Relaxed structures from a DFT study of an adlayer of NO on Cu(111)

They can include metastable forms and reference structures, such as a clean host or a free molecule. Learned potentials proposed many of the starting structures, and made any amorphous part.

A slab (Cu64N16O16), relaxed in rev-vdW-DF2 with the first 32 atoms held:
96
Lattice="10.2041 0 0 -5.102 8.837 0 0 0 22.5" pbc="T T F"
Cu 1.276 0.736 6
Cu 3.826 0.736 6
Cu 6.378 0.736 6
Cu 8.929 0.736 6
Cu 0 2.946 6
Cu 2.551 2.946 6
Cu 5.102 2.946 6
Cu 7.653 2.946 6
Cu -1.276 5.155 6
Cu 1.275 5.155 6
Cu 3.826 5.155 6
Cu 6.378 5.155 6
Cu -2.551 7.364 6
Cu 0 7.364 6
Cu 2.551 7.364 6
Cu 5.102 7.364 6
Cu 0 0 8.083
Cu 2.551 0 8.083
Cu 5.102 0 8.083
Cu 7.653 0 8.083
Cu -1.276 2.209 8.083
Cu 1.275 2.209 8.083
Cu 3.826 2.209 8.083
Cu 6.378 2.209 8.083
Cu -2.551 4.418 8.083
Cu 0 4.418 8.083
Cu 2.551 4.418 8.083
Cu 5.102 4.418 8.083
Cu -3.827 6.628 8.083
Cu -1.276 6.628 8.083
Cu 1.276 6.628 8.083
Cu 3.826 6.628 8.083
Cu -0.004 1.474 10.164
Cu 2.547 1.475 10.163
Cu 5.098 1.474 10.164
Cu 7.649 1.475 10.164
Cu -1.279 3.684 10.164
Cu 1.272 3.684 10.163
Cu 3.823 3.684 10.164
Cu 6.374 3.684 10.164
Cu -2.555 5.893 10.163
Cu -0.004 5.893 10.164
Cu 2.547 5.893 10.164
Cu 5.098 5.893 10.164
Cu -3.83 8.102 10.163
Cu -1.279 8.102 10.164
Cu 1.272 8.102 10.164
Cu 3.823 8.102 10.164
Cu 1.272 0.738 12.238
Cu 3.821 0.739 12.239
Cu 6.373 0.738 12.239
Cu 8.924 0.738 12.238
Cu -0.005 2.948 12.238
Cu 2.546 2.947 12.239
Cu 5.097 2.947 12.237
Cu 7.648 2.947 12.239
Cu -1.281 5.157 12.238
Cu 1.271 5.157 12.239
Cu 3.822 5.157 12.239
Cu 6.373 5.157 12.238
Cu -2.556 7.366 12.239
Cu -0.005 7.366 12.238
Cu 2.546 7.366 12.239
Cu 5.098 7.366 12.238
N -0.029 1.487 13.782
N 2.523 1.487 13.78
N 5.074 1.487 13.782
N 7.625 1.487 13.782
N -1.304 3.696 13.781
N 1.247 3.696 13.781
N 3.799 3.696 13.782
N 6.349 3.696 13.781
N -2.579 5.906 13.78
N -0.028 5.906 13.781
N 2.522 5.906 13.781
N 5.074 5.905 13.781
N -3.855 8.115 13.78
N -1.304 8.115 13.781
N 1.247 8.115 13.781
N 3.798 8.115 13.781
O -0.027 1.486 14.96
O 2.524 1.486 14.959
O 5.075 1.486 14.96
O 7.626 1.486 14.96
O -1.302 3.696 14.959
O 1.248 3.696 14.959
O 3.8 3.696 14.96
O 6.35 3.696 14.96
O -2.578 5.905 14.958
O -0.027 5.905 14.959
O 2.524 5.905 14.959
O 5.075 5.905 14.959
O -3.854 8.114 14.959
O -1.303 8.114 14.959
O 1.248 8.114 14.959
O 3.799 8.114 14.959

A slab (Cu64N16O16), relaxed in rev-vdW-DF2 with the first 32 atoms held:
96
Lattice="10.2041 0 0 -5.102 8.837 0 0 0 22.5" pbc="T T F"
Cu 1.276 0.736 6
Cu 3.826 0.736 6
Cu 6.378 0.736 6
Cu 8.929 0.736 6
Cu 0 2.946 6
Cu 2.551 2.946 6
Cu 5.102 2.946 6
Cu 7.653 2.946 6
Cu -1.276 5.155 6
Cu 1.275 5.155 6
Cu 3.826 5.155 6
Cu 6.378 5.155 6
Cu -2.551 7.364 6
Cu 0 7.364 6
Cu 2.551 7.364 6
Cu 5.102 7.364 6
Cu 0 0 8.083
Cu 2.551 0 8.083
Cu 5.102 0 8.083
Cu 7.653 0 8.083
Cu -1.276 2.209 8.083
Cu 1.275 2.209 8.083
Cu 3.826 2.209 8.083
Cu 6.378 2.209 8.083
Cu -2.551 4.418 8.083
Cu 0 4.418 8.083
Cu 2.551 4.418 8.083
Cu 5.102 4.418 8.083
Cu -3.827 6.628 8.083
Cu -1.276 6.628 8.083
Cu 1.276 6.628 8.083
Cu 3.826 6.628 8.083
Cu 0 1.47 10.162
Cu 2.551 1.47 10.162
Cu 5.102 1.47 10.162
Cu 7.653 1.47 10.162
Cu -1.275 3.679 10.162
Cu 1.276 3.679 10.162
Cu 3.827 3.679 10.162
Cu 6.378 3.679 10.162
Cu -2.551 5.889 10.162
Cu 0 5.889 10.162
Cu 2.551 5.889 10.162
Cu 5.103 5.889 10.162
Cu -3.826 8.098 10.162
Cu -1.275 8.098 10.162
Cu 1.276 8.098 10.162
Cu 3.827 8.098 10.162
Cu 1.282 0.729 12.235
Cu 3.833 0.728 12.235
Cu 6.384 0.728 12.235
Cu 8.935 0.728 12.235
Cu 0.006 2.938 12.235
Cu 2.557 2.938 12.235
Cu 5.108 2.938 12.235
Cu 7.659 2.938 12.235
Cu -1.269 5.148 12.235
Cu 1.282 5.148 12.235
Cu 3.833 5.148 12.235
Cu 6.384 5.148 12.235
Cu -2.545 7.357 12.235
Cu 0.007 7.357 12.235
Cu 2.557 7.357 12.235
Cu 5.108 7.357 12.235
N -1.253 2.192 13.765
N 1.298 2.193 13.765
N 3.849 2.192 13.765
N 6.4 2.192 13.765
N -2.528 4.402 13.763
N 0.022 4.403 13.764
N 2.573 4.403 13.764
N 5.124 4.403 13.763
N -3.804 6.613 13.766
N -1.253 6.613 13.766
N 1.298 6.613 13.767
N 3.849 6.613 13.767
N -5.08 8.821 13.768
N -2.529 8.821 13.768
N 0.022 8.821 13.768
N 2.573 8.821 13.769
O -1.255 2.195 14.944
O 1.296 2.195 14.944
O 3.847 2.195 14.943
O 6.398 2.195 14.944
O -2.531 4.403 14.942
O 0.02 4.403 14.942
O 2.571 4.403 14.942
O 5.122 4.403 14.942
O -3.806 6.612 14.944
O -1.256 6.612 14.944
O 1.296 6.612 14.945
O 3.847 6.612 14.945
O -5.082 8.822 14.946
O -2.531 8.822 14.946
O 0.02 8.822 14.947
O 2.571 8.822 14.947
